Relaxed point defects in Te4Ca2SnSr (R-3m)

Each is one defect in a periodic cell, named by the atoms that it adds and removes. Nearby atoms may have rearranged, and its site needn't be the most stable one. Unless it was free, the lattice is the bulk crystal's, which may come from another functional.

Te in place of one Sn atom (Ca28Sn13Sr14Te57, charge +2), loosely relaxed in r2SCAN+rVV10:
112
Lattice="-2.2738 -11.8149 0 -11.3689 -3.9383 0 -2.2738 -1.3128 -29.7326" pbc="T T T"
Te -9.078 -13.136 -29.723
Sn -9.095 -7.871 -27.956
Sn -13.537 -15.731 -27.945
Sn -6.852 -11.786 -27.895
Sn -11.437 -11.738 -27.944
Sn -4.569 -7.97 -27.933
Sn -13.609 -7.864 -27.887
Sn -6.83 -3.989 -27.898
Te -11.408 -14.455 -26.161
Te -4.552 -10.43 -26.153
Te -13.614 -10.52 -26.134
Te -9.111 -10.518 -26.136
Te -6.806 -6.556 -26.121
Te -11.392 -6.534 -26.124
Te -4.566 -2.606 -26.112
Ca -13.646 -13.121 -24.222
Ca -9.093 -13.123 -24.232
Ca -11.365 -9.183 -24.237
Ca -6.835 -9.177 -24.235
Ca -9.104 -5.255 -24.237
Ca -4.553 -5.24 -24.237
Ca -2.285 -1.314 -24.234
Te -13.65 -15.75 -22.495
Te -11.367 -11.813 -22.492
Te -6.821 -11.809 -22.493
Te -13.641 -7.876 -22.494
Te -9.099 -7.872 -22.484
Te -4.553 -7.865 -22.49
Te -6.827 -3.935 -22.495
Sr -11.371 -14.438 -20.453
Sr -13.642 -10.501 -20.453
Sr -9.094 -10.5 -20.45
Sr -4.548 -10.497 -20.453
Sr -11.372 -6.561 -20.452
Sr -6.824 -6.56 -20.45
Sr -4.549 -2.624 -20.455
Te -13.643 -13.127 -18.486
Te -9.093 -13.126 -18.49
Te -11.371 -9.186 -18.489
Te -6.82 -9.186 -18.486
Te -9.098 -5.247 -18.489
Te -4.546 -5.249 -18.491
Te -2.276 -1.311 -18.49
Ca -13.643 -15.754 -16.67
Ca -11.368 -11.814 -16.671
Ca -6.821 -11.813 -16.67
Ca -9.096 -7.874 -16.671
Ca -4.548 -7.875 -16.669
Ca -6.819 -3.938 -16.671
Ca -2.276 -3.937 -16.671
Te -11.37 -14.441 -14.868
Te -13.641 -10.501 -14.868
Te -9.095 -10.502 -14.869
Te -4.546 -10.502 -14.866
Te -11.37 -6.564 -14.869
Te -6.822 -6.564 -14.866
Te -4.546 -2.624 -14.865
Ca -13.64 -13.127 -13.063
Ca -9.097 -13.128 -13.063
Ca -11.367 -9.19 -13.064
Ca -6.82 -9.192 -13.065
Ca -9.096 -5.254 -13.064
Ca -4.547 -5.252 -13.064
Ca -2.273 -1.313 -13.063
Te -13.639 -15.753 -11.249
Te -11.368 -11.814 -11.241
Te -6.823 -11.818 -11.249
Te -9.091 -7.882 -11.248
Te -4.546 -7.877 -11.246
Te -6.823 -3.943 -11.248
Te -2.271 -3.942 -11.249
Sr -11.367 -14.445 -9.282
Sr -9.09 -10.506 -9.28
Sr -4.546 -10.507 -9.287
Sr -11.365 -6.567 -9.286
Sr -6.818 -6.567 -9.28
Sr -2.274 -6.565 -9.279
Sr -4.545 -2.632 -9.286
Te -2.27 -1.319 -7.256
Te -9.083 -13.138 -7.243
Te -11.363 -9.192 -7.247
Te -6.811 -9.199 -7.241
Te -2.277 -9.2 -7.244
Te -9.092 -5.257 -7.245
Te -4.545 -5.252 -7.236
Ca -13.638 -15.765 -5.506
Ca -11.361 -11.826 -5.507
Ca -6.806 -11.825 -5.501
Ca -9.086 -7.889 -5.505
Ca -4.539 -7.88 -5.503
Ca -6.823 -3.945 -5.504
Ca -2.265 -3.94 -5.504
Te -11.345 -14.457 -3.621
Te -4.531 -10.575 -3.571
Te -9.09 -10.506 -3.634
Te -11.385 -6.561 -3.607
Te -6.81 -6.572 -3.625
Te -2.268 -6.591 -3.633
Te -4.492 -2.61 -3.582
Sn -11.321 -9.201 -1.852
Sn -9.129 -13.17 -1.837
Sn -6.824 -9.185 -1.839
Sn -2.286 -9.149 -1.835
Sn -9.103 -5.268 -1.834
Sn -4.552 -5.28 -1.833
Te -2.299 -1.314 -1.557
Te -11.368 -11.815 -0.003
Te -9.097 -7.878 -0.002
Te -4.541 -7.872 0.001
Te -6.823 -3.941 -0.01
Te -2.274 -3.871 -0.03
Te -0.06 -0.041 -0.028

Sr in place of one Te atom (Ca28Sn14Sr15Te55, charge +2), relaxed in r2SCAN+rVV10:
112
Lattice="-2.2738 -11.8149 0 -11.3689 -3.9383 0 -2.2738 -1.3128 -29.7326" pbc="T T T"
Te -9.149 -13.181 -29.692
Te -13.65 -13.052 -29.694
Te -11.309 -9.22 -29.696
Te -6.826 -9.158 -29.695
Te -9.082 -5.258 -29.693
Te -4.579 -5.279 -29.69
Sn -13.978 -15.94 -27.97
Sn -6.51 -12.024 -27.961
Sn -13.595 -7.448 -28.013
Sn -9.056 -7.882 -27.853
Sn -4.547 -7.867 -27.833
Sn -6.836 -3.955 -27.831
Sn -11.363 -11.807 -27.731
Te -11.377 -14.429 -26.115
Te -13.648 -10.506 -26.106
Te -9.108 -10.482 -26.111
Te -4.568 -10.547 -26.106
Te -6.837 -6.562 -26.057
Te -11.422 -6.533 -26.109
Te -4.492 -2.613 -26.117
Ca -13.622 -13.118 -24.225
Ca -9.113 -13.105 -24.234
Ca -11.385 -9.213 -24.223
Ca -6.861 -9.203 -24.197
Ca -4.522 -5.276 -24.203
Ca -9.099 -5.215 -24.203
Ca -2.278 -1.314 -24.165
Te -13.641 -15.748 -22.465
Te -11.366 -11.816 -22.456
Te -6.831 -11.819 -22.465
Te -13.645 -7.883 -22.462
Te -9.114 -7.861 -22.48
Te -4.557 -7.896 -22.483
Te -6.804 -3.928 -22.49
Sr -6.821 -6.561 -20.453
Sr -11.358 -14.443 -20.441
Sr -13.648 -10.511 -20.44
Sr -9.097 -10.496 -20.439
Sr -4.548 -10.504 -20.44
Sr -11.371 -6.561 -20.438
Sr -4.547 -2.627 -20.437
Te -13.639 -13.134 -18.477
Te -9.092 -13.124 -18.475
Te -11.372 -9.187 -18.479
Te -6.82 -9.185 -18.481
Te -9.091 -5.252 -18.481
Te -4.549 -5.256 -18.479
Te -2.273 -1.312 -18.476
Ca -13.639 -15.757 -16.663
Ca -11.367 -11.814 -16.666
Ca -6.818 -11.811 -16.664
Ca -9.095 -7.875 -16.665
Ca -4.547 -7.879 -16.664
Ca -6.818 -3.939 -16.665
Ca -2.276 -3.939 -16.664
Te -11.368 -14.442 -14.866
Te -13.639 -10.503 -14.867
Te -9.094 -10.501 -14.868
Te -4.545 -10.5 -14.864
Te -11.37 -6.564 -14.865
Te -6.824 -6.564 -14.867
Te -4.546 -2.622 -14.865
Ca -13.638 -13.126 -13.066
Ca -9.097 -13.124 -13.068
Ca -11.366 -9.189 -13.069
Ca -6.822 -9.19 -13.069
Ca -9.098 -5.255 -13.067
Ca -4.549 -5.251 -13.077
Ca -2.277 -1.307 -13.068
Te -13.644 -15.753 -11.256
Te -11.367 -11.809 -11.251
Te -6.828 -11.815 -11.251
Te -9.094 -7.882 -11.251
Te -4.547 -7.866 -11.26
Te -6.819 -3.942 -11.262
Te -2.282 -3.938 -11.263
Sr -11.357 -14.445 -9.308
Sr -9.097 -10.503 -9.281
Sr -4.55 -10.486 -9.311
Sr -11.378 -6.572 -9.309
Sr -6.814 -6.56 -9.291
Sr -2.279 -6.556 -9.291
Sr -4.555 -2.634 -9.292
Te -13.619 -13.131 -7.288
Te -9.083 -13.138 -7.251
Te -11.384 -9.198 -7.255
Te -6.822 -9.175 -7.258
Te -9.11 -5.275 -7.286
Te -2.283 -1.287 -7.289
Te -4.548 -5.251 -7.216
Ca -13.638 -15.752 -5.563
Ca -11.347 -11.841 -5.503
Ca -6.811 -11.784 -5.504
Ca -9.124 -7.893 -5.503
Ca -4.489 -7.939 -5.539
Ca -6.906 -3.963 -5.539
Ca -2.248 -3.854 -5.543
Te -4.536 -10.528 -3.651
Te -6.767 -6.62 -3.659
Te -2.26 -6.486 -3.661
Te -4.613 -2.66 -3.656
Te -11.388 -14.442 -3.622
Te -9.095 -10.519 -3.612
Te -11.349 -6.547 -3.631
Sn -9.24 -13.114 -1.77
Sn -6.769 -9.345 -1.782
Sn -11.264 -9.075 -1.785
Sn -2.221 -8.567 -1.736
Sn -8.619 -5.583 -1.747
Sn -4.558 -5.251 -1.652
Sn -2.811 -1.622 -1.719
Sr -13.678 -15.727 -1.5

Sr in place of one Te atom (Ca28Sn14Sr15Te55, charge +4), loosely relaxed in r2SCAN+rVV10:
112
Lattice="-2.2738 -11.8149 0 -11.3689 -3.9383 0 -2.2738 -1.3128 -29.7326" pbc="T T T"
Te -13.641 -13.132 -29.723
Te -11.306 -9.201 -29.694
Te -6.83 -9.138 -29.68
Te -9.145 -5.271 -29.676
Sr -4.571 -2.622 -28.39
Sn -11.338 -11.902 -27.964
Sn -13.704 -15.721 -27.946
Sn -9.1 -7.865 -27.931
Sn -4.485 -7.832 -27.942
Sn -6.811 -11.255 -27.768
Sn -13.163 -8.15 -27.785
Sn -7.302 -4.22 -27.764
Te -11.359 -14.439 -26.014
Te -13.644 -10.489 -26.02
Te -9.103 -10.481 -26.038
Te -4.569 -10.507 -26.008
Te -6.822 -6.554 -26.034
Te -11.37 -6.543 -26.042
Ca -13.64 -13.12 -24.119
Ca -6.864 -9.208 -24.118
Ca -11.372 -9.144 -24.131
Ca -9.063 -5.266 -24.123
Ca -9.256 -13.027 -24.048
Ca -4.547 -5.436 -24.043
Ca -2.117 -1.226 -24.042
Te -6.825 -11.872 -22.488
Te -6.773 -3.908 -22.491
Te -2.322 -3.908 -22.488
Te -13.57 -15.722 -22.38
Te -11.427 -11.757 -22.376
Te -4.564 -7.953 -22.375
Te -9.098 -7.871 -22.399
Sr -9.085 -10.495 -20.353
Sr -11.369 -6.572 -20.354
Sr -6.833 -6.557 -20.354
Sr -4.547 -2.627 -20.356
Sr -11.334 -14.419 -20.332
Sr -13.674 -10.483 -20.329
Sr -4.549 -10.543 -20.329
Te -13.642 -13.129 -18.442
Te -9.073 -13.116 -18.429
Te -11.372 -9.192 -18.442
Te -6.816 -9.191 -18.443
Te -9.097 -5.245 -18.443
Te -4.566 -5.241 -18.431
Te -2.275 -1.34 -18.427
Ca -13.642 -15.754 -16.617
Ca -11.369 -11.815 -16.616
Ca -6.812 -11.811 -16.607
Ca -9.096 -7.876 -16.62
Ca -4.548 -7.879 -16.616
Ca -6.827 -3.935 -16.608
Ca -2.276 -3.949 -16.606
Te -11.368 -6.564 -14.85
Te -11.371 -14.442 -14.846
Te -9.095 -10.501 -14.85
Te -4.543 -10.502 -14.847
Te -6.826 -6.565 -14.849
Te -2.277 -6.57 -14.845
Te -4.548 -2.626 -14.846
Ca -13.641 -13.13 -13.054
Ca -9.097 -13.125 -13.056
Ca -11.37 -9.189 -13.059
Ca -6.82 -9.19 -13.057
Ca -9.098 -5.254 -13.055
Ca -4.552 -5.253 -13.055
Ca -2.274 -1.313 -13.055
Te -13.643 -15.754 -11.253
Te -11.37 -11.814 -11.253
Te -6.821 -11.812 -11.253
Te -9.097 -7.882 -11.256
Te -4.542 -7.879 -11.252
Te -6.828 -3.935 -11.255
Te -2.278 -3.941 -11.255
Sr -11.375 -14.439 -9.319
Sr -9.093 -10.508 -9.319
Sr -4.54 -10.504 -9.322
Sr -11.374 -6.57 -9.325
Sr -6.821 -6.566 -9.334
Sr -2.271 -6.564 -9.319
Sr -4.553 -2.623 -9.323
Te -9.104 -13.138 -7.262
Te -11.352 -9.195 -7.271
Te -6.809 -9.19 -7.281
Te -2.277 -9.18 -7.265
Te -9.097 -5.263 -7.286
Te -4.556 -5.25 -7.281
Te -2.275 -1.315 -7.274
Ca -13.627 -15.754 -5.606
Ca -11.37 -11.814 -5.562
Ca -6.829 -11.807 -5.601
Ca -9.064 -7.884 -5.581
Ca -4.549 -7.858 -5.576
Ca -6.839 -3.959 -5.581
Ca -2.271 -3.959 -5.611
Te -11.4 -14.469 -3.655
Te -9.068 -10.521 -3.651
Te -6.81 -6.562 -3.677
Te -4.537 -10.557 -3.632
Te -11.385 -6.567 -3.646
Te -2.272 -6.527 -3.644
Te -4.504 -2.618 -3.642
Sn -2.277 -1.316 -2.122
Sn -9.128 -13.044 -1.871
Sn -11.44 -9.268 -1.863
Sn -6.779 -9.237 -1.945
Sn -2.191 -9.224 -1.865
Sn -9.17 -5.275 -1.94
Sn -4.518 -5.167 -1.934
Te -13.461 -15.648 -0.05
Te -6.994 -11.708 -0.104
Te -2.271 -4.148 -0.046

Sr in place of one Te atom (Ca28Sn14Sr15Te55, charge -2), relaxed in r2SCAN+rVV10:
112
Lattice="-2.2738 -11.8149 0 -11.3689 -3.9383 0 -2.2738 -1.3128 -29.7326" pbc="T T T"
Te -9.162 -13.217 -29.651
Te -13.625 -13.032 -29.688
Te -11.205 -9.383 -29.661
Te -6.828 -9.189 -29.677
Te -4.675 -5.451 -29.63
Te -9.079 -5.286 -29.637
Sn -13.669 -6.558 -28.875
Sn -6.459 -12.227 -28.152
Sn -14.087 -16.176 -28.128
Sn -4.466 -7.978 -27.713
Sn -9.127 -7.853 -27.721
Sn -6.806 -3.895 -27.703
Sn -11.339 -11.868 -27.62
Te -11.346 -14.429 -25.972
Te -13.662 -10.579 -26.002
Te -4.571 -10.557 -26.02
Te -9.155 -10.489 -25.996
Te -6.811 -6.614 -25.986
Te -11.253 -6.54 -25.942
Te -4.674 -2.639 -25.922
Ca -11.409 -9.194 -24.268
Ca -2.284 -1.378 -24.282
Ca -13.656 -13.171 -24.24
Ca -9.131 -13.111 -24.198
Ca -6.845 -9.252 -24.231
Ca -4.535 -5.267 -24.246
Ca -9.062 -5.243 -24.191
Te -13.663 -15.783 -22.398
Te -11.396 -11.819 -22.38
Te -6.809 -11.839 -22.396
Te -9.099 -7.9 -22.399
Te -4.569 -7.903 -22.412
Te -6.81 -3.954 -22.371
Te -2.285 -3.957 -22.406
Sr -11.379 -14.454 -20.457
Sr -13.663 -10.519 -20.456
Sr -9.099 -10.519 -20.46
Sr -4.552 -10.514 -20.453
Sr -11.371 -6.587 -20.459
Sr -6.831 -6.585 -20.453
Sr -4.546 -2.634 -20.447
Te -13.648 -13.136 -18.443
Te -9.097 -13.137 -18.446
Te -11.377 -9.203 -18.447
Te -6.827 -9.204 -18.44
Te -9.103 -5.263 -18.446
Te -4.556 -5.259 -18.445
Te -2.274 -1.324 -18.444
Ca -13.645 -15.76 -16.672
Ca -11.371 -11.82 -16.673
Ca -6.823 -11.822 -16.67
Ca -9.102 -7.882 -16.673
Ca -4.553 -7.883 -16.671
Ca -6.828 -3.945 -16.673
Ca -2.279 -3.945 -16.671
Te -11.374 -14.444 -14.867
Te -9.097 -10.504 -14.869
Te -4.548 -10.502 -14.864
Te -11.374 -6.565 -14.865
Te -6.826 -6.566 -14.867
Te -2.276 -6.568 -14.868
Te -4.551 -2.627 -14.868
Ca -13.637 -13.126 -13.06
Ca -9.099 -13.126 -13.061
Ca -11.367 -9.188 -13.063
Ca -6.824 -9.188 -13.062
Ca -9.101 -5.254 -13.061
Ca -4.551 -5.247 -13.07
Ca -2.28 -1.304 -13.061
Te -13.645 -15.748 -11.284
Te -11.365 -11.808 -11.287
Te -6.828 -11.806 -11.286
Te -9.093 -7.876 -11.285
Te -4.542 -7.861 -11.3
Te -6.824 -3.943 -11.293
Te -2.278 -3.929 -11.298
Sr -11.355 -14.439 -9.285
Sr -9.104 -10.498 -9.258
Sr -4.559 -10.467 -9.289
Sr -11.37 -6.566 -9.29
Sr -6.801 -6.57 -9.272
Sr -2.266 -6.537 -9.287
Sr -4.561 -2.622 -9.288
Te -13.624 -13.09 -7.368
Te -9.079 -5.276 -7.361
Te -2.29 -1.287 -7.37
Te -9.093 -13.138 -7.334
Te -11.386 -9.163 -7.311
Te -6.837 -9.195 -7.327
Te -4.519 -5.232 -7.327
Ca -13.615 -15.739 -5.652
Ca -11.351 -11.792 -5.502
Ca -6.854 -11.849 -5.467
Ca -4.533 -7.865 -5.507
Ca -6.811 -4.018 -5.469
Ca -2.281 -3.807 -5.472
Ca -9.094 -7.891 -5.448
Te -11.283 -14.403 -3.85
Te -4.574 -10.493 -3.897
Te -9.108 -10.543 -3.653
Te -6.798 -6.684 -3.702
Te -11.341 -6.528 -3.746
Te -2.235 -6.426 -3.72
Te -4.63 -2.67 -3.693
Sr -13.633 -15.488 -2.031
Sn -9.078 -13.185 -1.85
Sn -6.742 -9.231 -1.831
Sn -11.288 -9.057 -1.711
Sn -4.632 -5.237 -1.67
Sn -2.24 -8.43 -1.644
Sn -8.908 -5.563 -1.299
Sn -2.415 -1.608 -1.223

Sr in place of one Te atom (Ca28Sn14Sr15Te55, charge +1, atomic moments summing to 0.4 μB), relaxed in r2SCAN+rVV10:
112
Lattice="-2.2738 -11.8149 0 -11.3689 -3.9383 0 -2.2738 -1.3128 -29.7326" pbc="T T T"
Te -9.168 -13.177 -29.679
Te -13.648 -13.04 -29.701
Te -11.275 -9.253 -29.67
Te -6.818 -9.185 -29.692
Te -9.03 -5.261 -29.663
Te -4.588 -5.289 -29.689
Sn -13.981 -16.118 -28.163
Sn -13.496 -7.213 -28.225
Sn -6.508 -12.115 -28.065
Sn -9.033 -7.921 -27.827
Sn -4.53 -7.913 -27.787
Sn -6.787 -3.91 -27.776
Sn -11.381 -11.827 -27.679
Te -11.322 -14.412 -26.06
Te -13.665 -10.554 -26.068
Te -9.143 -10.459 -26.079
Te -4.588 -10.55 -26.118
Te -11.452 -6.532 -26.137
Te -4.503 -2.619 -26.085
Te -6.837 -6.555 -26.038
Ca -13.639 -13.145 -24.258
Ca -9.095 -13.103 -24.24
Ca -11.411 -9.225 -24.242
Ca -6.847 -9.212 -24.224
Ca -4.517 -5.272 -24.222
Ca -9.101 -5.206 -24.226
Ca -2.295 -1.292 -24.189
Te -13.645 -15.756 -22.456
Te -13.646 -7.872 -22.455
Te -9.128 -7.86 -22.49
Te -4.557 -7.897 -22.468
Te -6.806 -3.934 -22.471
Te -11.373 -11.819 -22.446
Te -6.833 -11.811 -22.438
Sr -11.362 -14.44 -20.453
Sr -13.649 -10.509 -20.455
Sr -9.108 -10.49 -20.454
Sr -11.372 -6.564 -20.45
Sr -6.829 -6.566 -20.469
Sr -4.548 -10.501 -20.446
Sr -4.551 -2.626 -20.446
Te -13.641 -13.13 -18.474
Te -9.095 -13.124 -18.474
Te -11.376 -9.186 -18.474
Te -6.825 -9.185 -18.478
Te -9.095 -5.251 -18.479
Te -4.553 -5.256 -18.48
Te -2.274 -1.314 -18.473
Ca -13.641 -15.754 -16.672
Ca -11.369 -11.814 -16.673
Ca -6.821 -11.811 -16.674
Ca -9.098 -7.874 -16.674
Ca -4.549 -7.878 -16.674
Ca -6.821 -3.938 -16.674
Ca -2.28 -3.94 -16.672
Te -11.37 -14.442 -14.866
Te -13.642 -10.504 -14.867
Te -9.095 -10.501 -14.868
Te -4.547 -10.501 -14.865
Te -11.372 -6.564 -14.868
Te -6.825 -6.565 -14.867
Te -4.549 -2.622 -14.866
Ca -13.638 -13.127 -13.062
Ca -9.098 -13.125 -13.063
Ca -11.368 -9.189 -13.063
Ca -6.821 -9.191 -13.063
Ca -9.099 -5.256 -13.062
Ca -4.55 -5.251 -13.072
Ca -2.277 -1.309 -13.062
Te -13.645 -15.752 -11.258
Te -11.368 -11.81 -11.254
Te -6.828 -11.815 -11.255
Te -9.092 -7.885 -11.255
Te -4.544 -7.867 -11.263
Te -6.821 -3.944 -11.265
Te -2.282 -3.939 -11.265
Sr -11.359 -14.444 -9.292
Sr -9.097 -10.507 -9.265
Sr -4.552 -10.483 -9.298
Sr -11.376 -6.575 -9.297
Sr -6.812 -6.564 -9.28
Sr -2.275 -6.552 -9.278
Sr -4.555 -2.633 -9.283
Te -13.627 -13.121 -7.295
Te -9.084 -13.149 -7.257
Te -11.376 -9.193 -7.259
Te -6.825 -9.18 -7.272
Te -9.106 -5.273 -7.294
Te -2.283 -1.286 -7.303
Te -4.544 -5.246 -7.238
Ca -13.637 -15.747 -5.56
Ca -11.346 -11.841 -5.491
Ca -6.818 -11.791 -5.489
Ca -9.11 -7.885 -5.467
Ca -4.519 -7.917 -5.513
Ca -6.893 -3.984 -5.502
Ca -2.246 -3.845 -5.527
Te -4.55 -10.516 -3.689
Te -2.254 -6.476 -3.672
Te -4.608 -2.66 -3.653
Te -11.377 -14.435 -3.638
Te -9.1 -10.527 -3.616
Te -6.777 -6.621 -3.641
Te -11.357 -6.538 -3.645
Sn -9.236 -13.118 -1.767
Sn -6.765 -9.304 -1.791
Sn -11.273 -9.062 -1.766
Sn -2.206 -8.546 -1.73
Sn -2.814 -1.633 -1.661
Sr -13.708 -15.696 -1.552
Sn -8.64 -5.536 -1.558
Sn -4.547 -5.269 -1.645

Sr in place of one Te atom (Ca28Sn14Sr15Te55, charge +3, atomic moments summing to 0.3 μB), relaxed in r2SCAN+rVV10:
112
Lattice="-2.2738 -11.8149 0 -11.3689 -3.9383 0 -2.2738 -1.3128 -29.7326" pbc="T T T"
Te -13.643 -13.128 -29.725
Te -11.319 -9.216 -29.707
Te -6.812 -9.133 -29.7
Te -9.149 -5.272 -29.693
Sr -4.578 -2.616 -28.202
Sn -13.715 -15.729 -27.967
Sn -11.328 -11.898 -27.983
Sn -9.1 -7.873 -27.961
Sn -4.493 -7.811 -27.967
Sn -6.798 -11.242 -27.73
Sn -13.174 -8.153 -27.709
Sn -7.315 -4.217 -27.718
Te -11.398 -14.447 -26.006
Te -13.615 -10.521 -26.01
Te -9.103 -10.464 -26.032
Te -4.552 -10.476 -26.009
Te -6.844 -6.576 -26.032
Te -11.334 -6.549 -26.035
Ca -4.544 -5.306 -24.152
Ca -13.644 -13.124 -24.113
Ca -9.15 -13.092 -24.139
Ca -11.365 -9.153 -24.129
Ca -6.853 -9.2 -24.12
Ca -9.071 -5.266 -24.119
Ca -2.228 -1.294 -24.148
Te -6.822 -11.851 -22.459
Te -6.79 -3.92 -22.459
Te -2.302 -3.921 -22.456
Te -13.635 -15.755 -22.414
Te -11.376 -11.795 -22.411
Te -9.096 -7.873 -22.386
Te -4.556 -7.883 -22.412
Sr -11.351 -14.435 -20.371
Sr -13.657 -10.489 -20.368
Sr -9.086 -10.505 -20.372
Sr -4.553 -10.52 -20.37
Sr -11.377 -6.568 -20.372
Sr -6.824 -6.554 -20.373
Sr -4.546 -2.627 -20.376
Te -13.643 -13.128 -18.447
Te -9.085 -13.126 -18.431
Te -11.373 -9.193 -18.44
Te -6.818 -9.19 -18.441
Te -9.097 -5.248 -18.44
Te -4.556 -5.246 -18.431
Te -2.276 -1.321 -18.428
Ca -13.642 -15.751 -16.63
Ca -11.371 -11.817 -16.63
Ca -6.818 -11.812 -16.622
Ca -9.096 -7.877 -16.631
Ca -4.546 -7.88 -16.63
Ca -6.824 -3.937 -16.622
Ca -2.276 -3.943 -16.622
Te -9.097 -10.502 -14.85
Te -11.369 -6.563 -14.851
Te -6.823 -6.566 -14.85
Te -11.372 -14.442 -14.848
Te -4.545 -10.501 -14.848
Te -2.278 -6.568 -14.848
Te -4.548 -2.625 -14.847
Ca -13.641 -13.128 -13.054
Ca -9.098 -13.126 -13.056
Ca -11.37 -9.189 -13.057
Ca -6.821 -9.191 -13.056
Ca -9.097 -5.254 -13.055
Ca -4.552 -5.251 -13.055
Ca -2.275 -1.313 -13.056
Te -13.643 -15.754 -11.259
Te -11.37 -11.814 -11.256
Te -6.821 -11.814 -11.26
Te -9.096 -7.882 -11.259
Te -4.545 -7.877 -11.258
Te -6.828 -3.935 -11.26
Te -2.277 -3.939 -11.259
Sr -11.373 -14.439 -9.306
Sr -9.093 -10.508 -9.306
Sr -4.543 -10.504 -9.309
Sr -11.37 -6.569 -9.311
Sr -6.823 -6.564 -9.316
Sr -2.271 -6.563 -9.305
Sr -4.553 -2.624 -9.311
Te -9.099 -13.138 -7.268
Te -11.354 -9.193 -7.277
Te -6.811 -9.192 -7.286
Te -2.277 -9.185 -7.272
Te -9.099 -5.259 -7.289
Te -4.552 -5.248 -7.285
Te -2.274 -1.317 -7.28
Ca -13.631 -15.757 -5.574
Ca -6.823 -11.809 -5.575
Ca -9.068 -7.882 -5.557
Ca -4.549 -7.861 -5.554
Ca -6.837 -3.959 -5.557
Ca -2.268 -3.956 -5.577
Ca -11.367 -11.818 -5.546
Te -11.396 -14.47 -3.658
Te -9.066 -10.529 -3.656
Te -6.813 -6.566 -3.683
Te -2.263 -6.538 -3.654
Te -4.536 -10.545 -3.639
Te -11.38 -6.569 -3.647
Te -4.512 -2.615 -3.644
Sn -2.28 -1.303 -2.056
Sn -9.112 -13.057 -1.856
Sn -6.802 -9.221 -1.907
Sn -9.161 -5.272 -1.905
Sn -4.514 -5.18 -1.918
Sn -11.429 -9.24 -1.848
Sn -2.206 -9.233 -1.85
Te -13.501 -15.671 -0.051
Te -6.953 -11.732 -0.101
Te -2.275 -4.102 -0.047

Sr in place of one Te atom (Ca28Sn14Sr15Te55, charge -1, atomic moments summing to 0.5 μB), relaxed in r2SCAN+rVV10:
112
Lattice="-2.2738 -11.8149 0 -11.3689 -3.9383 0 -2.2738 -1.3128 -29.7326" pbc="T T T"
Te -13.631 -13.021 -29.689
Te -11.199 -9.391 -29.661
Te -6.82 -9.189 -29.682
Te -9.16 -13.223 -29.647
Te -4.681 -5.448 -29.635
Te -9.078 -5.293 -29.64
Sn -13.665 -6.466 -28.929
Sn -14.013 -16.11 -28.062
Sn -6.527 -12.179 -28.058
Sn -4.484 -7.973 -27.71
Sn -9.102 -7.868 -27.744
Sn -6.806 -3.911 -27.712
Sn -11.355 -11.876 -27.612
Te -11.341 -14.437 -25.983
Te -13.663 -10.581 -26.023
Te -4.571 -10.565 -26.023
Te -9.15 -10.483 -26.017
Te -6.82 -6.605 -25.992
Te -11.312 -6.54 -26.013
Te -4.612 -2.636 -25.972
Ca -11.413 -9.202 -24.265
Ca -13.647 -13.164 -24.226
Ca -9.108 -13.12 -24.208
Ca -6.848 -9.244 -24.21
Ca -9.098 -5.251 -24.201
Ca -4.527 -5.272 -24.236
Ca -2.277 -1.367 -24.237
Te -13.66 -15.782 -22.404
Te -11.386 -11.823 -22.399
Te -6.81 -11.837 -22.404
Te -13.652 -7.899 -22.417
Te -9.115 -7.896 -22.423
Te -4.565 -7.905 -22.421
Te -6.812 -3.957 -22.409
Sr -11.372 -14.456 -20.456
Sr -13.655 -10.522 -20.451
Sr -9.102 -10.516 -20.455
Sr -6.833 -6.582 -20.458
Sr -4.551 -10.515 -20.444
Sr -11.374 -6.589 -20.447
Sr -4.552 -2.641 -20.447
Te -13.646 -13.138 -18.455
Te -9.098 -13.138 -18.457
Te -11.377 -9.204 -18.453
Te -6.826 -9.2 -18.456
Te -9.101 -5.264 -18.458
Te -4.555 -5.264 -18.459
Te -2.277 -1.327 -18.454
Ca -13.645 -15.761 -16.674
Ca -11.371 -11.823 -16.673
Ca -6.824 -11.821 -16.674
Ca -9.1 -7.883 -16.674
Ca -4.553 -7.885 -16.673
Ca -6.826 -3.947 -16.675
Ca -2.281 -3.947 -16.672
Te -11.372 -14.447 -14.867
Te -9.098 -10.505 -14.87
Te -4.548 -10.504 -14.867
Te -11.374 -6.567 -14.868
Te -6.826 -6.567 -14.867
Te -2.276 -6.569 -14.868
Te -4.551 -2.626 -14.868
Ca -13.637 -13.128 -13.06
Ca -9.099 -13.126 -13.061
Ca -11.367 -9.189 -13.062
Ca -6.825 -9.19 -13.063
Ca -9.102 -5.256 -13.06
Ca -4.551 -5.248 -13.07
Ca -2.279 -1.305 -13.059
Te -13.644 -15.747 -11.272
Te -11.365 -11.809 -11.277
Te -6.83 -11.808 -11.278
Te -9.092 -7.878 -11.275
Te -4.544 -7.863 -11.291
Te -6.825 -3.944 -11.284
Te -2.278 -3.93 -11.287
Sr -11.357 -14.438 -9.283
Sr -9.102 -10.5 -9.262
Sr -4.562 -10.472 -9.293
Sr -11.365 -6.566 -9.294
Sr -6.805 -6.57 -9.277
Sr -2.269 -6.541 -9.293
Sr -4.562 -2.625 -9.294
Te -2.265 -9.15 -7.353
Te -2.292 -1.293 -7.359
Te -9.083 -13.14 -7.314
Te -11.388 -9.17 -7.303
Te -6.838 -9.192 -7.311
Te -9.072 -5.275 -7.338
Te -4.522 -5.237 -7.301
Ca -13.618 -15.737 -5.665
Ca -11.35 -11.799 -5.518
Ca -6.842 -11.837 -5.474
Ca -9.106 -7.893 -5.463
Ca -4.554 -7.868 -5.499
Ca -6.796 -3.997 -5.464
Ca -2.275 -3.819 -5.492
Te -4.567 -10.49 -3.872
Te -11.274 -14.395 -3.825
Te -6.849 -6.664 -3.651
Te -11.352 -6.539 -3.738
Te -2.243 -6.442 -3.7
Te -9.114 -10.546 -3.64
Te -4.581 -2.65 -3.634
Sr -13.628 -15.518 -2.031
Sn -9.109 -13.17 -1.846
Sn -6.739 -9.256 -1.824
Sn -11.277 -9.053 -1.73
Sn -2.233 -8.443 -1.652
Sn -4.616 -5.242 -1.678
Sn -8.861 -5.596 -1.332
Sn -2.467 -1.63 -1.252
